Relaxed structures from a DFT study of B at the Σ9 (114)[1-10] symmetric tilt grain boundary in bcc W

They can include metastable forms and reference structures, such as a clean host or a free molecule. Learned potentials proposed many of the starting structures, and made any amorphous part.

A slab (BW136), relaxed in r2SCAN with the first 16 atoms held:
137
Lattice="8.9633 0 0 0 9.507 0 0 0 37.62" pbc="T T F"
W 1.118 1.803 18.178
W 5.6 1.803 18.178
W 3.359 6.556 18.178
W 7.84 6.556 18.178
W 3.359 2.422 19.539
W 7.84 2.422 19.539
W 1.118 7.175 19.539
W 5.6 7.175 19.539
W 1.118 4.515 19.801
W 5.6 4.515 19.801
W 3.359 9.269 19.801
W 7.84 9.269 19.801
W 1.118 1.886 20.932
W 5.6 1.886 20.932
W 3.359 6.64 20.932
W 7.84 6.64 20.932
W 3.35 2.369 6.505
W 7.832 2.369 6.505
W 1.109 7.122 6.505
W 5.591 7.122 6.505
W 1.112 0.128 7.159
W 5.594 0.128 7.159
W 3.353 4.882 7.159
W 7.835 4.882 7.159
W 1.113 2.858 7.776
W 5.595 2.858 7.776
W 3.354 7.611 7.776
W 7.836 7.611 7.776
W 3.354 0.755 8.511
W 7.836 0.754 8.511
W 1.113 5.508 8.511
W 5.595 5.508 8.511
W 3.356 3.424 9.323
W 7.837 3.424 9.323
W 1.115 8.178 9.323
W 5.596 8.178 9.323
W 1.114 1.3 10.057
W 5.595 1.3 10.057
W 3.354 6.054 10.057
W 7.836 6.054 10.057
W 1.115 3.927 10.799
W 5.596 3.927 10.799
W 3.355 8.681 10.799
W 7.837 8.681 10.799
W 3.355 1.804 11.534
W 7.836 1.804 11.534
W 1.114 6.558 11.535
W 5.596 6.558 11.535
W 3.356 4.452 12.291
W 7.837 4.452 12.291
W 1.115 9.206 12.291
W 5.596 9.206 12.291
W 1.116 2.344 13.045
W 5.598 2.344 13.045
W 3.357 7.098 13.045
W 7.838 7.098 13.045
W 3.357 0.229 13.774
W 7.839 0.229 13.774
W 1.117 4.983 13.773
W 5.598 4.983 13.773
W 3.357 2.863 14.521
W 7.839 2.863 14.521
W 1.116 7.616 14.521
W 5.598 7.616 14.521
W 1.116 0.737 15.263
W 5.597 0.738 15.262
W 3.357 5.491 15.262
W 7.838 5.491 15.262
W 1.116 3.4 16.029
W 5.598 3.4 16.029
W 3.357 8.154 16.029
W 7.838 8.154 16.029
W 3.357 1.265 16.787
W 7.838 1.265 16.786
W 1.116 6.018 16.786
W 5.598 6.018 16.786
W 3.359 3.977 17.466
W 7.84 3.977 17.466
W 1.118 8.73 17.467
W 5.6 8.73 17.467
W 3.36 4.046 21.601
W 7.84 4.045 21.601
W 1.118 8.797 21.6
W 5.599 8.797 21.602
W 3.359 1.351 22.343
W 7.839 1.351 22.343
W 1.117 6.103 22.344
W 5.599 6.104 22.345
W 1.117 3.487 23.079
W 5.599 3.489 23.082
W 3.358 8.239 23.085
W 7.839 8.239 23.085
W 1.118 0.826 23.848
W 5.6 0.827 23.849
W 3.358 5.579 23.852
W 7.84 5.579 23.852
W 3.358 2.95 24.575
W 7.841 2.95 24.575
W 1.118 7.703 24.574
W 5.6 7.703 24.581
W 3.359 0.307 25.317
W 7.839 0.308 25.316
W 1.117 5.067 25.326
W 5.599 5.063 25.327
W 1.117 2.426 26.055
W 5.599 2.424 26.065
W 3.361 7.174 26.08
W 7.836 7.173 26.079
W 3.363 4.541 26.828
W 7.836 4.54 26.828
W 1.117 9.275 26.811
W 5.599 9.287 26.828
W 1.118 6.655 27.547
W 3.369 1.913 27.557
W 7.828 1.911 27.557
W 5.598 6.665 27.572
W 1.117 4.048 28.309
W 5.6 4.042 28.311
W 3.36 8.791 28.289
W 7.839 8.79 28.287
W 1.117 1.381 28.987
W 5.598 1.374 29.079
W 3.36 6.126 29.123
W 7.837 6.126 29.124
W 3.365 3.455 29.837
W 7.832 3.454 29.837
W 1.117 8.221 29.842
W 5.599 8.24 29.857
W 1.114 5.481 30.445
W 3.285 0.783 30.519
W 7.911 0.786 30.519
W 5.597 5.481 30.471
W 1.117 2.802 31.101
W 5.595 2.891 31.119
W 3.37 7.772 31.118
W 7.828 7.772 31.115
B 1.117 0.565 31.218

A slab (W136), relaxed in r2SCAN with the first 16 atoms held:
136
Lattice="8.9633 0 0 0 9.507 0 0 0 37.62" pbc="T T F"
W 1.118 1.803 18.178
W 5.6 1.803 18.178
W 3.359 6.556 18.178
W 7.84 6.556 18.178
W 3.359 2.422 19.539
W 7.84 2.422 19.539
W 1.118 7.175 19.539
W 5.6 7.175 19.539
W 1.118 4.515 19.801
W 5.6 4.515 19.801
W 3.359 9.269 19.801
W 7.84 9.269 19.801
W 1.118 1.886 20.932
W 5.6 1.886 20.932
W 3.359 6.64 20.932
W 7.84 6.64 20.932
W 3.35 2.368 6.505
W 7.832 2.368 6.505
W 1.109 7.122 6.505
W 5.591 7.122 6.505
W 1.112 0.128 7.159
W 5.594 0.128 7.159
W 3.353 4.881 7.159
W 7.835 4.881 7.159
W 1.114 2.857 7.776
W 5.595 2.857 7.776
W 3.354 7.611 7.776
W 7.836 7.611 7.776
W 3.354 0.754 8.511
W 7.836 0.754 8.511
W 1.113 5.508 8.511
W 5.595 5.508 8.511
W 3.356 3.424 9.323
W 7.837 3.424 9.323
W 1.115 8.178 9.323
W 5.596 8.178 9.323
W 1.114 1.3 10.057
W 5.595 1.3 10.057
W 3.354 6.054 10.057
W 7.836 6.054 10.057
W 1.115 3.927 10.799
W 5.596 3.927 10.799
W 3.356 8.681 10.799
W 7.837 8.681 10.799
W 3.355 1.804 11.535
W 7.836 1.804 11.535
W 1.114 6.558 11.535
W 5.596 6.558 11.535
W 3.356 4.452 12.291
W 7.837 4.452 12.291
W 1.115 9.206 12.291
W 5.596 9.206 12.291
W 1.116 2.344 13.045
W 5.598 2.344 13.045
W 3.357 7.097 13.045
W 7.838 7.097 13.045
W 3.357 0.229 13.774
W 7.839 0.229 13.774
W 1.117 4.983 13.774
W 5.598 4.983 13.774
W 3.357 2.862 14.521
W 7.838 2.862 14.521
W 1.116 7.616 14.521
W 5.597 7.616 14.521
W 1.116 0.737 15.263
W 5.597 0.737 15.263
W 3.356 5.491 15.263
W 7.838 5.491 15.263
W 1.116 3.4 16.029
W 5.598 3.4 16.029
W 3.357 8.154 16.029
W 7.838 8.154 16.029
W 3.357 1.265 16.787
W 7.839 1.265 16.787
W 1.116 6.018 16.787
W 5.598 6.018 16.787
W 3.359 3.977 17.467
W 7.84 3.977 17.467
W 1.118 8.73 17.467
W 5.599 8.73 17.467
W 3.359 4.044 21.601
W 7.841 4.044 21.601
W 1.118 8.797 21.601
W 5.6 8.797 21.601
W 3.358 1.349 22.343
W 7.84 1.349 22.343
W 1.117 6.102 22.343
W 5.599 6.102 22.343
W 1.117 3.485 23.084
W 5.599 3.485 23.084
W 3.358 8.238 23.084
W 7.84 8.238 23.084
W 1.118 0.824 23.85
W 5.6 0.824 23.851
W 3.359 5.578 23.85
W 7.841 5.578 23.85
W 3.359 2.948 24.574
W 7.84 2.948 24.574
W 1.118 7.702 24.574
W 5.599 7.702 24.574
W 3.358 0.308 25.32
W 7.839 0.308 25.32
W 1.117 5.061 25.32
W 5.599 5.061 25.32
W 1.116 2.42 26.071
W 5.598 2.42 26.071
W 3.357 7.173 26.071
W 7.839 7.173 26.071
W 3.357 4.537 26.821
W 7.839 4.537 26.821
W 1.117 9.29 26.821
W 5.598 9.29 26.821
W 3.357 1.912 27.556
W 7.838 1.912 27.556
W 1.116 6.666 27.556
W 5.598 6.666 27.556
W 1.117 4.037 28.29
W 5.599 4.037 28.29
W 3.358 8.79 28.29
W 7.839 8.79 28.29
W 1.116 1.366 29.101
W 5.598 1.366 29.101
W 3.357 6.119 29.101
W 7.838 6.119 29.101
W 3.357 3.467 29.841
W 7.839 3.467 29.841
W 1.117 8.22 29.841
W 5.598 8.22 29.84
W 3.355 0.738 30.454
W 7.837 0.738 30.454
W 1.114 5.492 30.453
W 5.596 5.491 30.454
W 1.114 2.982 31.109
W 5.596 2.982 31.109
W 3.355 7.734 31.109
W 7.836 7.734 31.109
